Relaxed structures from a DFT study of the aqueous equilibrium [Ga(C3H2O4)(H2O)4]⁺ + C3H2O4²⁻ ⇌ [Ga(C3H2O4)2(H2O)2]⁻ + 2 H2O; ligand, in any protonation state: malonate

They can include metastable forms and fragments. Learned potentials proposed many of the starting structures.

A dissolved species (6 C, 1 Ga, 8 H and 10 O atoms, charge -1, singlet), relaxed in B3LYP-D4 in a continuum of water:
25
pbc="F F F"
Ga -0.457 -0.463 0.3
O 0.192 -0.217 2.112
C 1.368 0.221 2.439
O 1.736 0.285 3.617
C 2.294 0.707 1.33
C 2.426 -0.192 0.104
O 1.35 -0.704 -0.401
O 3.542 -0.384 -0.393
H 3.287 0.908 1.744
H 1.874 1.662 0.969
O -1.338 -0.945 -1.362
C -1.363 -0.224 -2.439
O -1.999 -0.57 -3.44
C -0.546 1.062 -2.469
C -0.666 1.979 -1.255
O -0.617 1.447 -0.077
O -0.773 3.199 -1.422
H -0.783 1.624 -3.377
H 0.514 0.757 -2.523
O -0.502 -2.516 0.691
O -2.353 -0.373 1.174
H -0.358 -2.738 1.626
H -1.328 -2.961 0.436
H -2.438 -0.851 2.016
H -3.06 -0.714 0.6

A dissolved species (6 C, 1 Ga, 10 H and 11 O atoms, charge -1, singlet), relaxed in B3LYP-D4 in a continuum of water:
28
pbc="F F F"
Ga -0.124 -0.757 0.565
O -1.469 0.662 0.457
C -2.296 0.86 -0.518
O -3.126 1.778 -0.501
C -2.209 -0.049 -1.738
C -2.052 -1.543 -1.476
O -1.195 -1.927 -0.584
O -2.716 -2.35 -2.135
H -1.311 0.265 -2.298
H -3.079 0.118 -2.382
O 2.86 1.465 1.296
C 2.714 2.243 0.25
O 3.609 3.005 -0.1
C 1.405 2.141 -0.524
C 1.427 0.904 -1.432
O 0.981 -0.213 -0.971
O 1.905 1.006 -2.569
H 0.563 2.087 0.175
H 1.312 3.032 -1.153
O 1.141 -2.422 0.709
O 0.915 0.053 1.931
O -1.296 -1.631 2.129
H -0.777 -1.948 2.887
H 2.012 0.876 1.54
H 0.726 -3.27 0.48
H 1.531 -2.542 1.591
H 0.361 0.554 2.547
H -1.812 -2.396 1.823

A dissolved species (6 C, 1 Ga, 6 H and 9 O atoms, charge -1, singlet), relaxed in B3LYP-D4 in a continuum of water:
22
pbc="F F F"
Ga 0.526 0.481 0.432
O -1.005 1.281 -0.36
C -2.241 1.076 0.01
O -3.174 1.697 -0.495
C -2.504 0.003 1.058
C -1.626 0.047 2.304
O -0.35 0.232 2.144
O -2.128 -0.118 3.417
H -3.558 0.026 1.35
H -2.304 -0.969 0.57
O 2.562 0.562 -3.053
C 1.842 0.209 -2.117
O 1.653 0.956 -1.071
C 1.11 -1.128 -2.181
C 1.134 -1.969 -0.912
O 0.823 -1.384 0.214
O 1.399 -3.169 -0.962
H 0.049 -0.892 -2.382
H 1.492 -1.717 -3.02
O 1.784 1.615 1.472
H 1.817 1.471 2.435
H 2.699 1.689 1.148

A dissolved species (6 C, 1 Ga, 8 H and 10 O atoms, charge -1, singlet), relaxed in B3LYP-D4 in a continuum of water:
25
pbc="F F F"
Ga -0.077 0.401 0.26
O -0.59 1.056 -1.504
C 0.197 1.238 -2.514
O -0.206 1.703 -3.587
C 1.658 0.822 -2.38
C 2.371 1.201 -1.087
O 1.76 0.993 0.038
O 3.517 1.659 -1.132
H 1.671 -0.282 -2.428
H 2.227 1.202 -3.234
O 0.271 -1.427 -0.317
C -0.416 -2.484 -0.026
O -0.179 -3.583 -0.538
C -1.518 -2.371 1.022
C -2.436 -1.156 0.957
O -1.91 0.01 0.749
O -3.648 -1.299 1.146
H -2.124 -3.283 1.013
H -1.008 -2.318 2
O 0.535 -0.072 2.21
O -0.512 2.317 0.991
H 1.251 0.492 2.549
H -0.173 -0.035 2.876
H 0.275 2.882 1.069
H -0.937 2.333 1.866

A dissolved species with 12 outer waters (6 C, 1 Ga, 32 H and 22 O atoms, charge -1, singlet), relaxed in B3LYP-D4 in a continuum of water:
61
pbc="F F F"
Ga 0.117 -0.093 0.75
O 0.466 0.351 2.611
C 1.514 0.926 3.085
O 1.569 1.29 4.273
C 2.691 1.229 2.171
C 3.025 0.24 1.064
O 2.061 -0.337 0.436
O 4.217 0.048 0.771
H 3.584 1.417 2.777
H 2.437 2.177 1.663
O -0.277 -0.522 -1.119
C 0.052 0.156 -2.15
O -0.316 -0.187 -3.296
C 0.925 1.384 -1.976
C 0.454 2.341 -0.886
O 0.175 1.846 0.27
O 0.371 3.555 -1.128
H 1.027 1.914 -2.925
H 1.92 1.02 -1.67
O 0.031 -2.043 1.21
O -1.861 0.109 1.064
H -0.394 -2.219 2.099
H -0.439 -2.631 0.543
H -2.158 0.026 2.012
H -2.416 -0.51 0.513
O -1.015 3.455 2.273
H -0.587 2.881 1.604
H -1.039 2.926 3.095
O -1.262 -3.549 -0.533
H -0.78 -3.408 -1.385
H -2.05 -2.963 -0.58
O -3.241 -1.576 -0.511
H -4.176 -1.736 -0.314
H -3.2 -1.343 -1.477
O -0.622 1.828 -5.173
H -1.547 1.758 -5.454
H -0.498 1.09 -4.531
O -1.065 1.93 4.725
H -1.237 2.35 5.58
H -0.112 1.663 4.731
O 2.47 -2.502 -1.301
H 3.349 -2.203 -1.621
H 2.237 -1.794 -0.662
O -0.184 4.277 -3.817
H -0.338 3.418 -4.269
H 0.04 4.035 -2.894
O -1.084 -2.419 3.598
H -1.664 -1.627 3.7
H -1.683 -3.181 3.628
O 4.885 -1.126 -1.64
H 5.721 -1.594 -1.498
H 4.668 -0.719 -0.764
O -2.521 -0.079 3.652
H -3.452 -0.027 3.916
H -2.052 0.658 4.124
O -2.958 -1.039 -3.154
H -3.077 -1.861 -3.655
H -2.003 -0.816 -3.256
O 0.26 -3.093 -2.822
H -0.058 -2.226 -3.136
H 1.096 -2.875 -2.339
